Relaxed structures: Fm-3m NdN(100) on I-4 Cu2ZnSnS4(001)

4 cells of NdN(100) on 2 of Cu2ZnSnS4(001), with [01-1] along [110]; the film is strained by +4.9% and +4.9% in the plane and −2.6% along its normal. The learned potential PET-MAD placed the film on the substrate, for up to three pairs of terminations. DFT then relaxed up to 6 Å on each side of the interface, with the rest of the substrate held and the rest of the film rigid, and the same atoms of each slab alone.

The interface (20 Cu, 36 N, 36 Nd, 40 S, 10 Sn and 10 Zn atoms), relaxed in r2SCAN+rVV10:
152
Lattice="5.3958 5.3958 0 -5.3958 5.3958 0 0 0 64" pbc="T T F"
Sn -2.011 4.812 7.773
Cu -0.123 2.827 8.692
S 1.45 4.235 8.891
S 3.944 6.588 8.892
S -4.053 4.078 8.993
S -1.204 6.821 8.974
Zn 2.673 2.724 10.063
Zn 2.616 7.963 10.148
Cu 0.039 0.102 10.164
Cu -0.026 5.345 10.225
S 4.023 4.155 11.508
S -1.45 4.073 11.579
S 1.371 6.588 11.598
S -3.949 6.685 11.563
Sn 0.007 2.693 12.905
Cu -2.689 5.389 12.947
Cu 2.738 5.356 12.941
Sn -0.009 8.102 12.889
S -3.968 4.091 14.339
S 1.427 4.091 14.339
S -1.427 6.701 14.339
S 3.968 6.701 14.339
Zn 0 0 15.639
Cu -2.698 2.698 15.639
Cu 2.698 2.698 15.639
Zn 0 5.396 15.639
S 1.305 1.427 16.939
S -1.305 3.968 16.939
S 1.305 6.823 16.939
S -1.305 9.364 16.939
Cu 0 2.698 18.331
Sn -2.698 5.396 18.331
Sn 2.698 5.396 18.331
Cu 0 8.094 18.331
S -1.27 1.393 19.723
S 1.27 4.003 19.723
S -1.27 6.789 19.723
S 1.27 9.399 19.723
Cu 0 0 21.023
Zn -2.698 2.698 21.023
Zn 2.698 2.698 21.023
Cu 0 5.396 21.023
S -1.393 4.125 22.323
S 4.003 4.125 22.323
S -4.003 6.666 22.323
S 1.393 6.666 22.323
Sn 0 2.698 23.716
Cu -2.698 5.396 23.716
Cu 2.698 5.396 23.716
Sn 0 8.094 23.716
S -3.968 4.091 25.108
S 1.427 4.091 25.108
S -1.427 6.701 25.108
S 3.968 6.701 25.108
Zn 0 0 26.408
Cu -2.698 2.698 26.408
Cu 2.698 2.698 26.408
Zn 0 5.396 26.408
S 1.305 1.427 27.708
S -1.305 3.968 27.708
S 1.305 6.823 27.708
S -1.305 9.364 27.708
Cu -0.047 2.655 29.073
Sn -2.762 5.328 29.12
Sn 2.725 5.429 29.113
Cu 0.079 8.178 29.105
S 1.339 3.894 30.392
S -1.145 6.678 30.352
S -1.309 1.46 30.544
S 1.201 9.445 30.647
Zn -2.461 7.981 31.631
Cu 0.098 5.28 31.72
Cu -0.101 0.101 31.983
Zn 2.64 8.038 31.976
S 1.411 1.495 33.109
S 3.779 4.117 33.114
S -1.423 4.231 33.163
S 1.138 6.75 33.165
Sn 1.213 4.046 33.762
Cu -1.993 6.253 34.236
N 1.122 3.992 35.856
Nd 0.827 0.955 35.981
Nd -1.867 3.652 35.991
Nd 0.911 6.58 36.002
Nd -1.599 9.115 35.982
N -1.559 6.658 36.072
N 3.866 6.687 36.17
N 1.006 9.264 36.18
N 1.047 1.187 38.454
Nd 0.955 3.75 38.453
N 3.681 3.846 38.461
N -1.663 3.874 38.461
Nd -1.777 6.44 38.465
Nd 3.623 6.434 38.497
N 1.037 6.543 38.47
Nd 0.952 9.143 38.539
Nd 0.977 1.097 41.003
Nd -1.721 3.795 41.003
N 0.977 3.795 41.003
Nd 3.675 3.795 41.003
N -1.721 6.493 41.003
Nd 0.977 6.493 41.003
N 3.675 6.493 41.003
N 0.977 9.191 41.003
N 0.977 1.097 43.509
N -1.721 3.795 43.509
Nd 0.977 3.795 43.509
N 3.675 3.795 43.509
Nd -1.721 6.493 43.509
N 0.977 6.493 43.509
Nd 3.675 6.493 43.509
Nd 0.977 9.191 43.509
Nd 0.977 1.097 46.015
Nd -1.721 3.795 46.015
N 0.977 3.795 46.015
Nd 3.675 3.795 46.015
N -1.721 6.493 46.015
Nd 0.977 6.493 46.015
N 3.675 6.493 46.015
N 0.977 9.191 46.015
N 0.977 1.097 48.521
N -1.721 3.795 48.521
Nd 0.977 3.795 48.521
N 3.675 3.795 48.521
Nd -1.721 6.493 48.521
N 0.977 6.493 48.521
Nd 3.675 6.493 48.521
Nd 0.977 9.191 48.521
Nd 0.977 1.097 51.028
Nd -1.721 3.795 51.028
N 0.977 3.795 51.028
Nd 3.675 3.795 51.028
N -1.721 6.493 51.028
Nd 0.977 6.493 51.028
N 3.675 6.493 51.028
N 0.977 9.191 51.028
Nd 0.981 3.796 53.62
Nd -1.717 6.494 53.62
Nd 3.679 6.494 53.62
Nd 0.981 9.191 53.62
N 0.971 1.099 53.708
N -1.727 3.797 53.708
N 3.669 3.797 53.708
N 0.971 6.495 53.708
N 0.978 3.786 56.019
N -1.72 6.484 56.019
N 3.676 6.484 56.019
N 0.978 9.181 56.019
Nd 0.978 1.096 56.105
Nd -1.72 3.794 56.105
Nd 3.676 3.794 56.105
Nd 0.978 6.492 56.105

The strained slab of Fm-3m NdN(100) alone (36 N and 36 Nd atoms), relaxed in r2SCAN+rVV10:
72
Lattice="5.3958 5.3958 0 -5.3958 5.3958 0 0 0 33.6" pbc="T T F"
Nd 0.9 1.148 6.834
Nd -1.797 3.848 6.833
Nd 3.598 3.846 6.834
Nd 0.901 6.545 6.834
N 1.161 3.586 6.905
N -1.537 6.284 6.905
N 3.859 6.284 6.905
N 1.161 8.982 6.905
N 0.981 1.07 9.222
N -1.716 3.769 9.222
N 3.679 3.768 9.222
N 0.981 6.467 9.222
Nd 0.944 3.798 9.261
Nd -1.753 6.497 9.261
Nd 3.642 6.497 9.261
Nd 0.945 9.195 9.261
Nd 0.974 1.074 11.791
Nd -1.724 3.772 11.791
N 0.974 3.772 11.791
Nd 3.672 3.772 11.791
N -1.724 6.47 11.791
Nd 0.974 6.47 11.791
N 3.672 6.47 11.791
N 0.974 9.168 11.791
N 0.974 1.074 14.297
N -1.724 3.772 14.297
Nd 0.974 3.772 14.297
N 3.672 3.772 14.297
Nd -1.724 6.47 14.297
N 0.974 6.47 14.297
Nd 3.672 6.47 14.297
Nd 0.974 9.168 14.297
Nd 0.974 1.074 16.803
Nd -1.724 3.772 16.803
N 0.974 3.772 16.803
Nd 3.672 3.772 16.803
N -1.724 6.47 16.803
Nd 0.974 6.47 16.803
N 3.672 6.47 16.803
N 0.974 9.168 16.803
N 0.974 1.074 19.309
N -1.724 3.772 19.309
Nd 0.974 3.772 19.309
N 3.672 3.772 19.309
Nd -1.724 6.47 19.309
N 0.974 6.47 19.309
Nd 3.672 6.47 19.309
Nd 0.974 9.168 19.309
Nd 0.974 1.074 21.815
Nd -1.724 3.772 21.815
N 0.974 3.772 21.815
Nd 3.672 3.772 21.815
N -1.724 6.47 21.815
Nd 0.974 6.47 21.815
N 3.672 6.47 21.815
N 0.974 9.168 21.815
Nd 0.978 3.773 24.408
Nd -1.72 6.47 24.408
Nd 3.676 6.47 24.408
Nd 0.978 9.168 24.408
N 0.968 1.076 24.496
N -1.73 3.774 24.496
N 3.666 3.774 24.496
N 0.968 6.472 24.496
N 0.975 3.763 26.806
N -1.723 6.46 26.806
N 3.673 6.46 26.806
N 0.975 9.158 26.806
Nd 0.975 1.073 26.893
Nd -1.723 3.771 26.893
Nd 3.673 3.771 26.893
Nd 0.975 6.469 26.893

The interface (20 Cu, 36 N, 36 Nd, 40 S, 10 Sn and 10 Zn atoms), relaxed in r2SCAN+rVV10:
152
Lattice="5.3958 5.3958 0 -5.3958 5.3958 0 0 0 61.44" pbc="T T F"
Cu 2.668 2.717 6.674
Zn 0.033 10.752 6.846
S -1.291 3.991 7.234
S 1.276 6.786 7.229
S 1.306 1.464 7.629
S -1.312 9.31 7.625
Cu -0.228 2.874 8.846
Sn -2.445 5.202 8.821
Sn 2.458 5.595 8.812
Cu 0.237 7.917 8.843
S -1.304 1.371 10.217
S 1.247 4.002 10.215
S -1.238 6.794 10.221
S 1.303 9.428 10.213
Zn -2.701 2.701 11.524
Zn 2.698 2.699 11.495
Cu 0.001 5.392 11.538
Cu 5.391 5.397 11.507
S -1.393 4.125 12.814
S 4.003 4.125 12.814
S -4.003 6.666 12.814
S 1.393 6.666 12.814
Sn 0 2.698 14.206
Cu -2.698 5.396 14.206
Cu 2.698 5.396 14.206
Sn 0 8.094 14.206
S -3.968 4.091 15.599
S 1.427 4.091 15.599
S -1.427 6.701 15.599
S 3.968 6.701 15.599
Zn 0 0 16.899
Cu -2.698 2.698 16.899
Cu 2.698 2.698 16.899
Zn 0 5.396 16.899
S 1.305 1.427 18.198
S -1.305 3.968 18.198
S 1.305 6.823 18.198
S -1.305 9.364 18.198
Cu 0 2.698 19.591
Sn -2.698 5.396 19.591
Sn 2.698 5.396 19.591
Cu 0 8.094 19.591
S -1.27 1.393 20.983
S 1.27 4.003 20.983
S -1.27 6.789 20.983
S 1.27 9.399 20.983
Cu 0 0 22.283
Zn -2.698 2.698 22.283
Zn 2.698 2.698 22.283
Cu 0 5.396 22.283
S -1.393 4.125 23.583
S 4.003 4.125 23.583
S -4.003 6.666 23.583
S 1.393 6.666 23.583
Sn 0 2.698 24.975
Cu -2.698 5.396 24.975
Cu 2.698 5.396 24.975
Sn 0 8.094 24.975
S -3.968 4.091 26.368
S 1.427 4.091 26.368
S -1.427 6.701 26.368
S 3.968 6.701 26.368
Cu 2.684 2.689 27.676
Zn -0.008 5.381 27.67
Cu 2.688 8.085 27.664
Zn -0.018 10.771 27.68
S 1.245 1.461 28.97
S -1.329 3.959 28.968
S 1.296 6.819 28.965
S -1.294 9.313 28.993
Sn 2.658 5.345 30.341
Sn -2.683 5.471 30.32
Cu -0.079 2.707 30.437
Cu -0.002 8.013 30.433
S 1.327 9.397 31.708
S 1.252 4.005 31.762
S 4.177 6.611 31.778
S -1.399 6.85 31.827
Zn -2.283 3.014 32.728
Cu 0.345 5.811 32.824
Nd -2.345 5.874 34.548
Nd 0.325 8.561 34.547
Nd 0.536 3.027 34.557
N -1.96 3.369 34.572
Nd 3.161 5.707 34.553
N -4.702 6.062 34.737
N 0.739 6.14 34.651
N -2.047 8.726 34.748
Nd -2.219 3.142 37.002
N 0.534 3.236 36.992
N -2.13 5.904 36.997
Nd 0.473 5.852 37.007
N 3.244 5.943 37.001
N 0.555 8.617 36.992
Nd -4.969 5.803 37.057
Nd -2.258 8.493 37.073
N -2.193 3.178 39.551
Nd 0.505 3.178 39.551
N -4.891 5.876 39.551
Nd -2.193 5.876 39.551
N 0.505 5.876 39.551
Nd 3.203 5.876 39.551
N -2.193 8.574 39.551
Nd 0.505 8.573 39.551
Nd -2.193 3.178 42.057
N 0.505 3.178 42.057
Nd -4.891 5.876 42.057
N -2.193 5.876 42.057
Nd 0.505 5.876 42.057
N 3.203 5.876 42.057
Nd -2.193 8.574 42.057
N 0.505 8.573 42.057
N -2.193 3.178 44.564
Nd 0.505 3.178 44.564
N -4.891 5.876 44.564
Nd -2.193 5.876 44.564
N 0.505 5.876 44.564
Nd 3.203 5.876 44.564
N -2.193 8.574 44.564
Nd 0.505 8.573 44.564
Nd -2.193 3.178 47.07
N 0.505 3.178 47.07
Nd -4.891 5.876 47.07
N -2.193 5.876 47.07
Nd 0.505 5.876 47.07
N 3.203 5.876 47.07
Nd -2.193 8.574 47.07
N 0.505 8.573 47.07
N -2.193 3.178 49.576
Nd 0.505 3.178 49.576
N -4.891 5.876 49.576
Nd -2.193 5.876 49.576
N 0.505 5.876 49.576
Nd 3.203 5.876 49.576
N -2.193 8.574 49.576
Nd 0.505 8.573 49.576
Nd -2.189 3.178 52.169
Nd -4.887 5.876 52.169
Nd 0.509 5.876 52.169
Nd -2.189 8.574 52.169
N 0.499 3.179 52.257
N -2.199 5.877 52.257
N 3.197 5.877 52.257
N 0.499 8.575 52.257
N -2.192 3.168 54.567
N -4.89 5.866 54.567
N 0.506 5.866 54.567
N -2.192 8.564 54.567
Nd 0.506 3.177 54.654
Nd -2.192 5.875 54.654
Nd 3.204 5.875 54.654
Nd 0.506 8.573 54.654
